Relaxed structures from a DFT study of Si on Hf's site in HfZrO4 (P-1)

They can include metastable forms and reference structures, such as a clean host or a free molecule. Learned potentials proposed many of the starting structures, and made any amorphous part.

A periodic cell (Hf11O48SiZr12), relaxed in r2SCAN:
72
Lattice="-6.0065 5.1987 -5.2178 -6.0416 -5.2094 -5.2139 -3.3502 0.0228 10.493" pbc="T T T"
O -8.581 -0.88 -7.09
Zr -10.289 0.255 -6.692
Hf -7.344 -2.324 -6.315
Hf -7.338 2.825 -6.289
O -9.033 1.716 -5.986
O -10.947 -1.273 -5.316
O -6.239 1.293 -5.093
O -11.334 1.309 -4.987
O -6.039 -3.766 -4.876
O -8.154 -1.672 -4.48
O -8.099 3.524 -4.439
Hf -9.831 -2.805 -4.099
Hf -9.745 2.376 -4.091
Zr -6.836 -0.32 -3.731
Zr -12.05 -0.206 -3.661
O -8.576 0.878 -3.382
O -5.32 -1.815 -3.006
O -10.463 -1.35 -2.7
O -5.339 3.77 -2.715
O -5.79 1.247 -2.459
O -10.902 1.349 -2.413
O -6.039 -4.156 -2.17
O -7.561 -0.941 -1.839
O -2.523 -0.911 -1.831
O -7.727 4.208 -1.819
O -12.769 -0.85 -1.745
Zr -9.309 0.207 -1.495
Zr -4.178 0.249 -1.467
Zr -14.478 0.268 -1.406
Hf -6.463 -2.479 -1.092
Hf -6.46 2.809 -1.075
O -2.979 1.7 -0.757
O -8.224 -3.487 -0.722
O -8.144 1.688 -0.734
O -4.92 -1.274 -0.19
O -10.048 -1.255 -0.085
O -10.502 1.309 0.166
O -5.331 1.303 0.153
O -12.4 -1.667 0.828
O -7.246 -1.716 0.796
O -7.234 3.52 0.808
Hf -8.953 -2.798 1.145
Hf -8.928 2.402 1.132
Zr -11.224 -0.157 1.531
Zr -6.039 -0.233 1.501
Zr -0.846 -0.167 1.564
O -7.737 0.919 1.832
O -2.595 0.935 1.846
O -13.068 1.088 1.829
O -7.735 -4.247 1.912
O -9.629 -1.306 2.489
O -4.461 -1.342 2.477
O -9.555 3.88 2.534
O -10.072 1.383 2.77
O -4.924 1.366 2.771
O -10.063 -3.836 2.87
O -6.758 -0.879 3.419
Zr -3.348 0.229 3.726
Zr -8.467 0.258 3.729
Hf -5.569 -2.369 4.145
Hf -5.555 2.835 4.174
O -7.27 1.758 4.468
O -7.302 -3.386 4.57
O -4.077 -1.271 5.139
O -9.126 -1.223 5.064
O -9.134 3.999 5.158
O -4.494 1.3 5.422
O -6.463 -1.735 6.052
Si -7.866 -2.798 6.2
Hf -8.039 2.393 6.362
Zr -5.172 -0.24 6.778
O -6.845 0.918 7.091

A periodic cell (Hf11O48SiZr12, charge +2), relaxed in r2SCAN:
72
Lattice="-6.0065 5.1987 -5.2178 -6.0416 -5.2094 -5.2139 -3.3502 0.0228 10.493" pbc="T T T"
O -8.535 -0.909 -7.068
Zr -10.231 0.18 -6.719
Hf -7.345 -2.324 -6.293
Hf -7.318 2.811 -6.322
O -9.033 1.709 -6.051
O -10.926 -1.3 -5.323
O -11.379 1.261 -5.128
O -6.232 1.383 -5.108
O -6.11 -3.911 -5.006
O -8.116 3.488 -4.455
O -8.138 -1.72 -4.417
Hf -9.808 2.387 -4.174
Hf -9.816 -2.813 -4.107
Zr -6.922 -0.174 -3.805
Zr -12.034 -0.234 -3.697
O -8.637 0.891 -3.438
O -5.247 -1.275 -2.806
O -10.457 -1.355 -2.714
O -5.349 3.854 -2.715
O -5.699 -3.783 -2.595
O -10.927 1.344 -2.513
O -5.778 1.359 -2.484
O -7.514 -0.861 -1.835
O -2.489 -0.885 -1.843
O -7.661 4.303 -1.787
O -12.725 -0.84 -1.739
Zr -14.435 0.204 -1.453
Zr -9.299 0.203 -1.523
Zr -4.204 0.268 -1.478
Hf -6.445 -2.419 -1.096
Hf -6.45 2.808 -1.075
O -8.128 -3.506 -0.775
O -2.974 1.701 -0.756
O -8.194 1.763 -0.787
O -9.969 -1.275 -0.117
O -4.882 -1.277 -0.148
O -10.507 1.269 0.109
O -5.355 1.293 0.142
O -12.298 -1.759 0.836
O -7.178 -1.72 0.785
O -7.263 3.532 0.804
Hf -8.87 -2.775 1.108
Hf -8.937 2.385 1.115
Zr -0.943 -0.263 1.538
Zr -11.099 -0.248 1.509
Zr -6.015 -0.208 1.532
O -12.951 0.733 1.764
O -7.743 0.893 1.799
O -7.681 -4.217 1.939
O -2.607 0.902 1.864
O -9.558 -1.354 2.48
O -4.421 -1.361 2.506
O -9.484 3.896 2.555
O -10.068 1.383 2.732
O -10.041 -3.849 2.817
O -4.919 1.343 2.772
O -6.76 -0.928 3.477
Zr -3.365 0.225 3.737
Zr -8.457 0.26 3.738
Hf -5.561 -2.47 4.047
Hf -5.533 2.821 4.165
O -7.255 1.762 4.45
O -7.243 -3.392 4.772
O -9.322 -1.072 5.034
O -9.111 3.978 5.163
O -4.353 -1.306 5.254
O -4.392 1.314 5.386
Si -8.052 -3.417 6.345
Hf -8.012 2.432 6.351
O -7.606 -1.86 6.791
Zr -5.051 -0.045 6.898
O -6.828 0.897 7.055

A periodic cell (Hf11O48SiZr12, charge +4), relaxed in r2SCAN:
72
Lattice="-6.0065 5.1987 -5.2178 -6.0416 -5.2094 -5.2139 -3.3502 0.0228 10.493" pbc="T T T"
O -8.558 -0.913 -7.046
Zr -10.259 0.151 -6.653
Hf -7.327 -2.376 -6.308
Hf -7.385 2.748 -6.294
O -9.041 1.644 -5.975
O -10.883 -1.327 -5.276
O -11.362 1.234 -5.05
O -6.237 1.19 -5.123
O -6.007 -3.869 -4.915
O -7.989 -1.713 -4.486
O -8.171 3.524 -4.483
Hf -9.746 -2.826 -4.086
Hf -9.791 2.356 -4.12
Si -4.978 -3.121 -3.709
Zr -11.93 -0.279 -3.657
Zr -6.873 -0.234 -3.616
Zr -6.94 4.9 -3.628
O -8.565 0.898 -3.355
O -5.387 -1.689 -2.805
O -10.412 -1.356 -2.678
O -5.341 3.78 -2.674
O -10.898 1.348 -2.491
O -5.855 -3.971 -2.408
O -5.761 1.255 -2.429
O -2.553 -1.043 -1.979
O -7.623 -0.921 -1.758
O -7.695 4.23 -1.791
O -12.715 -0.793 -1.701
Zr -9.328 0.246 -1.464
Zr -4.164 0.183 -1.476
Zr -14.513 0.055 -1.368
Hf -6.481 -2.427 -0.995
Hf -6.441 2.791 -1.031
O -2.889 1.621 -0.762
O -8.173 1.742 -0.712
O -8.124 -3.574 -0.576
O -4.901 -1.29 -0.123
O -10.015 -1.206 -0.012
O -10.616 1.366 0.105
O -5.263 1.312 0.163
O -7.27 3.62 0.811
O -12.386 -1.666 0.878
O -7.221 -1.653 0.855
Hf -8.959 2.438 1.107
Hf -8.946 -2.642 1.172
Zr -5.984 -0.152 1.536
Zr -11.217 -0.132 1.559
O -7.706 0.997 1.822
O -13.002 1.103 1.816
O -2.54 0.95 1.934
O -7.577 -4.088 2.043
O -4.433 -1.372 2.538
O -9.617 -1.262 2.59
O -9.464 3.939 2.577
O -10.07 1.43 2.713
O -10.028 -3.867 2.822
O -4.868 1.381 2.792
O -7.471 -3.337 3.34
O -6.673 -0.743 3.47
Zr -8.395 0.343 3.682
Zr -3.341 0.25 3.788
Hf -5.59 -2.375 3.985
Hf -5.528 2.844 4.211
O -7.271 1.843 4.468
O -8.734 -1.289 5.122
O -4.31 -1.241 5.246
O -9.175 3.894 5.218
O -4.443 1.397 5.427
O -7.55 -2.103 5.54
Hf -8.02 2.382 6.375
Zr -5.042 -0.037 6.863
O -6.851 0.836 7.045

A periodic cell (Hf11O48SiZr12, charge -2), relaxed in r2SCAN:
72
Lattice="-6.0065 5.1987 -5.2178 -6.0416 -5.2094 -5.2139 -3.3502 0.0228 10.493" pbc="T T T"
O -8.564 -0.879 -7.043
Zr -10.279 0.261 -6.719
Hf -7.368 -2.388 -6.28
Hf -7.33 2.842 -6.27
O -9.044 1.76 -5.991
O -6.491 -4.056 -5.291
O -10.959 -1.249 -5.314
O -6.254 1.338 -5.07
O -11.339 1.312 -5.001
O -8.162 -1.733 -4.406
O -8.061 3.507 -4.396
Hf -9.851 -2.81 -4.133
Hf -9.76 2.406 -4.088
Zr -6.881 -0.278 -3.686
Zr -12.058 -0.199 -3.655
O -8.608 0.891 -3.377
O -10.5 -1.348 -2.711
O -5.299 3.877 -2.718
O -5.451 -1.198 -2.5
O -5.826 1.419 -2.478
O -10.932 1.359 -2.433
O -5.972 -3.988 -2.267
O -7.768 -0.982 -1.798
O -2.501 -0.852 -1.785
O -7.674 4.282 -1.799
O -12.791 -0.87 -1.748
Zr -9.35 0.214 -1.484
Zr -4.275 0.203 -1.494
Hf -6.443 -2.381 -1.058
Hf -6.461 2.85 -1.079
O -8.156 1.728 -0.753
O -3.122 1.81 -0.83
O -8.195 -3.48 -0.736
O -10.051 -1.286 -0.091
O -4.863 -1.27 -0.012
O -5.404 1.279 0.149
O -10.46 1.275 0.169
O -7.237 -1.701 0.83
O -7.222 3.505 0.838
O -12.341 -1.743 0.864
Hf -8.962 -2.801 1.106
Hf -8.919 2.399 1.135
Zr -0.832 -0.116 1.514
Zr -11.149 -0.225 1.574
Zr -6.029 -0.217 1.564
O -12.855 0.917 1.848
O -7.75 0.897 1.841
O -2.64 0.902 1.809
O -7.753 -4.256 1.884
O -9.569 -1.333 2.508
O -4.439 -1.348 2.548
O -9.548 3.881 2.553
O -10.102 -3.808 2.692
O -10.058 1.389 2.792
O -4.943 1.367 2.755
O -6.752 -0.888 3.502
Zr -3.328 0.246 3.724
Zr -8.542 -4.934 3.769
Zr -8.504 0.252 3.778
Hf -5.522 -2.375 4.165
Hf -5.585 2.836 4.165
O -7.285 1.756 4.466
O -7.234 -3.505 4.556
O -3.967 -1.258 5.137
O -9.313 -1.113 5.068
O -9.058 3.937 5.175
O -4.495 1.281 5.349
O -6.179 -1.857 6.107
Si -7.592 -2.907 6.245
Hf -8.047 2.422 6.383
Zr -5.143 -0.194 6.79
O -6.902 0.841 7.031

A periodic cell (Hf11O48SiZr12, charge -1, atomic moments summing to 0.6 μB), relaxed in r2SCAN:
72
Lattice="-6.0065 5.1987 -5.2178 -6.0416 -5.2094 -5.2139 -3.3502 0.0228 10.493" pbc="T T T"
O -8.563 -0.86 -7.047
Zr -10.302 0.248 -6.703
Hf -7.363 -2.387 -6.269
Hf -7.343 2.826 -6.272
O -9.061 1.753 -6.003
O -10.961 -1.257 -5.311
O -6.399 -4.009 -5.227
O -6.256 1.311 -5.078
O -11.353 1.301 -5.014
O -8.156 -1.724 -4.414
O -8.072 3.497 -4.4
Hf -9.849 -2.81 -4.131
Hf -9.764 2.396 -4.096
Zr -6.864 -0.287 -3.684
Zr -12.064 -0.201 -3.651
O -8.615 0.883 -3.381
O -10.499 -1.346 -2.703
O -5.309 3.865 -2.714
O -5.387 -1.275 -2.577
O -5.827 1.391 -2.475
O -10.939 1.367 -2.435
O -5.952 -3.973 -2.31
O -7.718 -0.952 -1.79
O -2.497 -0.852 -1.787
O -7.674 4.287 -1.79
O -12.791 -0.851 -1.731
Zr -9.345 0.214 -1.49
Zr -4.273 0.198 -1.498
Zr -14.564 0.237 -1.448
Hf -6.437 -2.386 -1.071
Hf -6.468 2.839 -1.075
O -3.097 1.786 -0.82
O -8.188 -3.477 -0.735
O -8.174 1.735 -0.749
O -10.047 -1.272 -0.078
O -4.877 -1.271 -0.037
O -5.397 1.283 0.146
O -10.489 1.288 0.17
O -7.232 -1.702 0.829
O -7.231 3.507 0.842
O -12.357 -1.722 0.864
Hf -8.946 -2.795 1.114
Hf -8.922 2.395 1.14
Zr -0.847 -0.132 1.521
Zr -11.147 -0.229 1.573
Zr -6.031 -0.213 1.555
O -7.757 0.896 1.845
O -2.637 0.906 1.816
O -12.908 0.96 1.829
O -7.752 -4.25 1.908
O -9.58 -1.333 2.518
O -4.433 -1.344 2.538
O -9.553 3.882 2.553
O -10.107 -3.82 2.721
O -10.067 1.384 2.787
O -4.941 1.371 2.76
O -6.748 -0.886 3.491
Zr -3.328 0.254 3.728
Zr -8.498 0.243 3.781
Hf -5.502 -2.357 4.138
Hf -5.583 2.839 4.171
O -7.285 1.757 4.468
O -7.257 -3.469 4.569
O -9.236 -1.171 5.1
O -4.021 -1.254 5.151
O -9.083 3.93 5.171
O -4.486 1.298 5.363
O -6.278 -1.818 6.104
Si -7.527 -2.938 6.179
Hf -8.053 2.417 6.379
Zr -5.145 -0.169 6.799
O -6.891 0.86 7.04

A periodic cell (Hf11O48SiZr12, charge +1, atomic moments summing to 0.9 μB), relaxed in r2SCAN:
72
Lattice="-6.0065 5.1987 -5.2178 -6.0416 -5.2094 -5.2139 -3.3502 0.0228 10.493" pbc="T T T"
O -8.574 -0.893 -7.083
Zr -10.235 0.229 -6.69
Hf -7.319 -2.333 -6.297
Hf -7.336 2.807 -6.307
O -9.031 1.698 -5.984
O -10.926 -1.275 -5.325
O -6.244 1.314 -5.084
O -11.357 1.293 -5.028
O -6.029 -3.78 -4.879
O -8.152 -1.667 -4.472
O -8.124 3.515 -4.444
Hf -9.825 -2.795 -4.088
Hf -9.776 2.374 -4.103
Zr -6.865 -0.29 -3.738
Zr -12.055 -0.214 -3.664
O -8.59 0.88 -3.397
O -5.334 -1.962 -3.015
O -10.458 -1.339 -2.697
O -5.351 3.789 -2.732
O -5.777 1.238 -2.45
O -10.912 1.358 -2.432
O -6.075 -4.074 -2.223
O -12.775 -0.866 -1.761
O -7.554 -0.909 -1.834
O -2.529 -0.924 -1.831
O -7.639 4.314 -1.804
Zr -9.325 0.223 -1.502
Zr -14.478 0.249 -1.423
Zr -4.148 0.272 -1.446
Hf -6.436 2.805 -1.075
Hf -6.504 -2.415 -1.023
O -8.157 1.738 -0.774
O -8.216 -3.483 -0.705
O -2.956 1.698 -0.734
O -4.926 -1.261 -0.179
O -10.04 -1.254 -0.081
O -10.497 1.304 0.158
O -5.33 1.32 0.161
O -12.397 -1.66 0.827
O -7.253 -1.696 0.815
O -7.228 3.524 0.792
Hf -8.92 2.409 1.122
Hf -8.959 -2.809 1.162
Zr -11.184 -0.182 1.528
Zr -6.03 -0.211 1.526
Zr -0.893 -0.202 1.503
O -7.735 0.929 1.827
O -2.607 0.931 1.846
O -13.093 1.045 1.843
O -7.726 -4.24 1.916
O -9.622 -1.316 2.498
O -4.44 -1.334 2.484
O -9.56 3.87 2.519
O -10.078 1.37 2.769
O -4.924 1.373 2.785
O -10.064 -3.848 2.877
O -6.757 -0.879 3.425
Zr -3.367 0.247 3.734
Zr -8.463 0.268 3.734
Hf -5.574 -2.37 4.144
Hf -5.559 2.844 4.179
O -7.265 1.754 4.48
O -7.294 -3.418 4.579
O -4.088 -1.268 5.134
O -9.15 -1.185 5.077
O -9.155 3.991 5.141
O -4.485 1.296 5.427
O -6.482 -1.768 6.06
Si -7.835 -2.874 6.193
Hf -8.029 2.396 6.366
Zr -5.184 -0.253 6.781
O -6.845 0.914 7.102

A periodic cell (Hf11O48SiZr12, charge +3, atomic moments summing to 0.9 μB), relaxed in r2SCAN:
72
Lattice="-6.0065 5.1987 -5.2178 -6.0416 -5.2094 -5.2139 -3.3502 0.0228 10.493" pbc="T T T"
O -8.576 -0.904 -7.062
Zr -10.259 0.164 -6.644
Hf -7.334 -2.314 -6.288
Hf -7.372 2.778 -6.272
O -9.043 1.673 -5.981
O -10.903 -1.332 -5.283
O -6.245 1.352 -5.067
O -11.36 1.232 -5.043
O -5.906 -3.791 -4.948
O -8.164 3.548 -4.46
O -8.138 -1.719 -4.449
Hf -9.785 -2.859 -4.087
Hf -9.791 2.376 -4.113
Si -4.87 -3.054 -3.774
Zr -11.922 -0.286 -3.655
Zr -6.88 -0.252 -3.734
O -8.585 0.895 -3.384
O -5.322 -1.651 -2.881
O -10.438 -1.376 -2.676
O -5.334 3.804 -2.67
O -10.891 1.333 -2.475
O -5.819 -3.935 -2.42
O -5.763 1.268 -2.441
O -2.552 -1.018 -1.963
O -7.586 -0.927 -1.803
O -7.676 4.241 -1.787
O -12.725 -0.778 -1.691
Zr -9.294 0.225 -1.489
Zr -4.183 0.189 -1.483
Zr -14.522 0.092 -1.384
Hf -6.476 -2.425 -1.028
Hf -6.441 2.78 -1.04
O -2.923 1.598 -0.736
O -8.169 1.735 -0.715
O -8.123 -3.571 -0.608
O -4.908 -1.3 -0.139
O -10.002 -1.235 -0.054
O -10.568 1.331 0.122
O -5.324 1.284 0.169
O -7.221 -1.674 0.844
O -7.261 3.592 0.835
O -12.367 -1.672 0.868
Hf -8.937 2.409 1.134
Hf -8.947 -2.666 1.156
Zr -11.174 -0.164 1.548
Zr -0.91 -0.254 1.6
Zr -6.023 -0.173 1.568
O -7.741 0.94 1.846
O -12.989 1.034 1.827
O -2.544 0.943 1.938
O -7.585 -4.115 2.01
O -4.446 -1.359 2.534
O -9.625 -1.277 2.52
O -9.472 3.924 2.589
O -10.048 -3.869 2.819
O -10.084 1.418 2.75
O -4.893 1.357 2.801
O -7.483 -3.31 3.268
O -6.712 -0.784 3.555
Zr -3.346 0.235 3.787
Zr -8.471 0.302 3.771
Hf -5.57 -2.404 4.039
Hf -5.548 2.834 4.205
O -7.289 1.833 4.474
O -9.246 -1.112 5.067
O -4.243 -1.252 5.242
O -9.173 3.977 5.229
O -4.446 1.374 5.418
O -6.979 -2.312 5.726
Hf -8.02 2.405 6.39
Zr -5.053 -0.06 6.861
O -6.85 0.846 7.035

A periodic cell (Hf11O48SiZr12, charge +2), relaxed in r2SCAN:
72
Lattice="-6.0065 5.1987 -5.2178 -6.0416 -5.2094 -5.2139 -3.3502 0.0228 10.493" pbc="T T T"
O -8.58 -0.924 -7.079
Zr -10.253 0.161 -6.643
Hf -7.361 -2.301 -6.283
Hf -7.331 2.796 -6.297
O -9.024 1.669 -5.988
O -10.937 -1.316 -5.294
O -11.371 1.268 -5.056
O -6.229 1.386 -5.073
O -6.004 -3.82 -4.883
O -8.155 3.547 -4.488
O -8.167 -1.709 -4.432
Hf -9.83 -2.819 -4.091
Hf -9.787 2.371 -4.141
Zr -6.885 -0.23 -3.756
Si -4.901 -3.155 -3.737
Zr -12.063 -0.213 -3.665
O -8.585 0.902 -3.406
O -5.281 -1.688 -2.935
O -10.469 -1.34 -2.694
O -5.355 3.785 -2.691
O -5.748 1.254 -2.466
O -10.899 1.374 -2.485
O -5.846 -3.946 -2.403
O -2.559 -1.033 -1.997
O -7.554 -0.882 -1.811
O -7.671 4.276 -1.779
O -12.732 -0.797 -1.704
Zr -9.314 0.217 -1.507
Zr -4.169 0.204 -1.507
Zr -14.464 0.196 -1.382
Hf -6.458 -2.399 -1.059
Hf -6.448 2.778 -1.054
Hf -11.57 -2.351 -1.026
O -8.196 1.757 -0.759
O -8.146 -3.473 -0.723
O -2.957 1.622 -0.748
O -4.883 -1.28 -0.164
O -10.002 -1.217 -0.079
O -10.541 1.345 0.137
O -5.345 1.294 0.145
O -12.361 -1.669 0.843
O -7.175 -1.704 0.83
O -7.244 3.518 0.821
Hf -8.93 2.403 1.139
Hf -8.874 -2.737 1.15
Zr -11.169 -0.171 1.539
Zr -6.008 -0.175 1.538
Zr -0.924 -0.26 1.571
O -7.747 0.91 1.806
O -7.75 -4.259 1.931
O -2.575 0.937 1.89
O -13.028 0.952 1.892
O -9.602 -1.32 2.489
O -4.39 -1.329 2.509
O -9.473 3.907 2.602
O -10.068 1.392 2.758
O -4.9 1.376 2.784
O -10.058 -3.85 2.889
O -6.687 -0.801 3.468
Zr -8.443 0.28 3.746
Zr -3.324 0.277 3.757
Hf -5.456 -2.343 4.043
O -7.257 -3.275 4.318
O -7.265 1.811 4.454
O -9.347 -1.042 5.023
O -9.152 3.999 5.195
O -4.217 -1.216 5.262
O -4.418 1.385 5.418
O -7.181 -2.395 5.525
Hf -8.007 2.41 6.367
Zr -4.986 -0.024 6.896
O -6.815 0.857 7.021

A periodic cell (Hf11O48SiZr12, charge +2), relaxed in r2SCAN:
72
Lattice="-6.0065 5.1987 -5.2178 -6.0416 -5.2094 -5.2139 -3.3502 0.0228 10.493" pbc="T T T"
O -8.533 -0.864 -7.02
Zr -10.216 0.211 -6.709
Hf -7.275 -2.327 -6.254
Hf -7.351 2.808 -6.322
O -9.065 1.729 -6.017
O -10.911 -1.253 -5.314
O -11.395 1.295 -5.07
O -6.279 1.354 -5.095
O -5.982 -3.852 -4.986
O -8.132 -1.681 -4.42
O -8.132 3.525 -4.438
Hf -9.825 -2.77 -4.07
Hf -9.825 2.415 -4.139
Zr -6.972 -0.165 -3.758
Zr -12.053 -0.212 -3.666
O -8.645 0.894 -3.438
O -5.317 -2.467 -2.986
O -10.441 -1.323 -2.674
O -5.348 3.883 -2.728
O -5.78 1.311 -2.461
O -10.914 1.373 -2.465
O -5.922 -3.721 -2.402
O -12.777 -0.889 -1.767
O -2.559 -0.9 -1.82
O -7.481 -0.842 -1.824
O -7.598 4.394 -1.787
Zr -14.511 0.186 -1.481
Zr -9.346 0.23 -1.483
Zr -4.14 0.348 -1.417
Hf -6.455 2.845 -1.067
Hf -6.58 -2.369 -0.873
O -8.171 1.764 -0.8
O -8.25 -3.452 -0.704
O -2.943 1.74 -0.726
O -4.94 -1.227 -0.164
O -10.017 -1.265 -0.06
O -10.488 1.282 0.137
O -5.332 1.351 0.167
O -7.225 3.512 0.8
O -12.351 -1.722 0.871
O -7.264 -1.711 0.915
Hf -8.927 2.406 1.113
Hf -9.011 -2.836 1.197
Zr -11.148 -0.203 1.543
Zr -0.919 -0.197 1.486
Zr -6.031 -0.155 1.559
O -13.007 0.877 1.755
O -7.75 0.923 1.832
O -2.603 0.936 1.845
O -7.76 -4.29 1.87
O -4.437 -1.321 2.488
O -9.592 3.867 2.518
O -9.59 -1.337 2.559
O -10.095 -3.85 2.848
O -10.079 1.369 2.76
O -4.923 1.382 2.782
O -6.728 -0.834 3.483
Zr -3.36 0.237 3.745
Zr -8.47 0.265 3.768
Hf -5.548 -2.363 4.113
Hf -5.563 2.832 4.197
O -7.236 -3.487 4.48
O -7.287 1.771 4.49
O -4.096 -1.279 5.141
O -9.159 3.965 5.139
O -9.16 -1.142 5.168
O -4.51 1.272 5.422
Si -7.729 -3.082 6.076
O -6.514 -1.858 6.08
Hf -8.04 2.432 6.362
Zr -5.233 -0.266 6.768
O -6.901 0.874 7.088

A periodic cell (Hf11O48SiZr12, charge +1, atomic moments summing to 0.9 μB), relaxed in r2SCAN:
72
Lattice="-6.0065 5.1987 -5.2178 -6.0416 -5.2094 -5.2139 -3.3502 0.0228 10.493" pbc="T T T"
O -8.59 -0.914 -7.054
Zr -10.289 0.214 -6.635
Hf -7.34 -2.307 -6.289
Hf -7.355 2.808 -6.248
O -9.038 1.693 -5.954
O -10.932 -1.307 -5.274
O -11.352 1.27 -4.985
O -6.247 1.38 -5.046
O -5.738 -3.684 -4.885
O -8.14 -1.727 -4.424
O -8.13 3.54 -4.416
Hf -9.812 -2.838 -4.072
Hf -9.774 2.381 -4.082
Si -4.551 -2.853 -3.927
Zr -6.884 -0.259 -3.715
Zr -12.007 -0.255 -3.649
O -8.59 0.871 -3.38
O -5.292 -1.732 -2.879
O -10.445 -1.367 -2.666
O -5.337 3.777 -2.667
O -10.893 1.338 -2.439
O -5.784 1.251 -2.43
O -5.973 -4.076 -2.223
O -2.567 -0.983 -1.887
O -7.559 -0.918 -1.786
O -7.697 4.232 -1.783
O -12.754 -0.847 -1.722
Zr -9.321 0.198 -1.474
Zr -4.19 0.215 -1.455
Zr -14.516 0.171 -1.448
Hf -6.486 -2.471 -1.032
Hf -6.463 2.78 -1.038
O -8.232 -3.481 -0.702
O -2.949 1.638 -0.725
O -8.184 1.717 -0.741
O -4.92 -1.289 -0.137
O -10.023 -1.265 -0.046
O -10.553 1.295 0.15
O -5.335 1.29 0.167
O -7.231 3.486 0.839
O -7.221 -1.763 0.882
O -12.387 -1.66 0.858
Hf -8.952 2.394 1.132
Hf -8.96 -2.786 1.175
Zr -6.046 -0.208 1.539
Zr -11.186 -0.176 1.571
Zr -0.854 -0.188 1.624
O -7.792 -4.383 1.8
O -7.776 0.893 1.809
O -2.569 0.922 1.889
O -13.01 1.05 1.909
O -4.453 -1.35 2.522
O -9.624 -1.323 2.518
O -9.551 3.873 2.567
O -10.084 1.387 2.785
O -4.909 1.365 2.786
O -10.111 -3.883 2.86
O -6.692 -0.741 3.488
O -7.392 -3.312 3.743
Zr -3.359 0.226 3.764
Zr -8.461 0.291 3.761
Hf -5.588 -2.37 4.091
Hf -5.545 2.833 4.202
O -7.295 1.818 4.479
O -9.285 -1.064 5.062
O -4.13 -1.265 5.202
O -9.174 4.04 5.215
O -4.504 1.303 5.436
O -6.644 -1.947 5.905
Hf -8.027 2.41 6.395
Zr -5.166 -0.215 6.8
O -6.871 0.869 7.068

A periodic cell (Hf11O48SiZr12), relaxed in r2SCAN:
72
Lattice="-6.0065 5.1987 -5.2178 -6.0416 -5.2094 -5.2139 -3.3502 0.0228 10.493" pbc="T T T"
O -8.583 -0.874 -7.076
Zr -10.293 0.217 -6.656
Hf -7.362 -2.377 -6.288
Hf -7.335 2.831 -6.27
O -9.043 1.722 -5.976
O -10.97 -1.278 -5.29
O -6.446 -3.982 -5.164
O -6.243 1.322 -5.081
O -11.349 1.294 -4.977
O -8.181 -1.705 -4.446
O -8.098 3.503 -4.418
Hf -9.866 -2.811 -4.099
Hf -9.759 2.382 -4.092
Zr -6.87 -0.302 -3.765
Zr -12.078 -0.198 -3.615
O -8.592 0.86 -3.394
O -5.186 -1.814 -3.067
O -10.483 -1.342 -2.688
O -5.323 3.78 -2.693
O -5.793 1.25 -2.474
O -10.894 1.363 -2.392
O -5.999 -4.121 -2.231
O -7.517 -0.955 -1.854
O -2.481 -0.864 -1.798
O -7.719 4.216 -1.805
O -12.765 -0.791 -1.678
Zr -9.298 0.202 -1.491
Zr -4.182 0.246 -1.482
Hf -6.453 -2.497 -1.077
Hf -6.462 2.81 -1.072
O -3.091 1.763 -0.8
O -8.179 -3.518 -0.701
O -8.15 1.691 -0.732
O -4.905 -1.291 -0.192
O -10.017 -1.258 -0.091
O -10.508 1.3 0.172
O -5.375 1.284 0.154
O -7.229 -1.708 0.791
O -7.242 3.528 0.836
O -12.363 -1.687 0.858
Hf -8.937 -2.775 1.135
Hf -8.933 2.409 1.14
Zr -6.044 -0.221 1.515
Zr -0.86 -0.169 1.533
Zr -11.174 -0.193 1.564
O -7.751 0.91 1.832
O -2.631 0.917 1.836
O -12.974 1.093 1.916
O -7.707 -4.175 2.002
O -9.606 -1.301 2.485
O -4.473 -1.342 2.489
O -9.516 3.913 2.562
O -10.077 -3.803 2.758
O -10.069 1.407 2.778
O -4.946 1.374 2.768
O -6.768 -0.891 3.461
Zr -3.341 0.232 3.712
Zr -8.482 0.27 3.744
Zr -8.537 -4.904 3.856
Hf -5.549 -2.358 4.16
Hf -5.567 2.851 4.178
O -7.268 1.766 4.469
O -7.405 -3.299 4.772
O -9.265 -1.144 5.032
O -4.033 -1.262 5.128
O -9.085 3.946 5.187
O -4.468 1.32 5.379
O -6.243 -1.728 6.131
Si -7.53 -2.718 6.408
Hf -8.034 2.4 6.376
Zr -5.075 -0.139 6.808
O -6.841 0.884 7.066
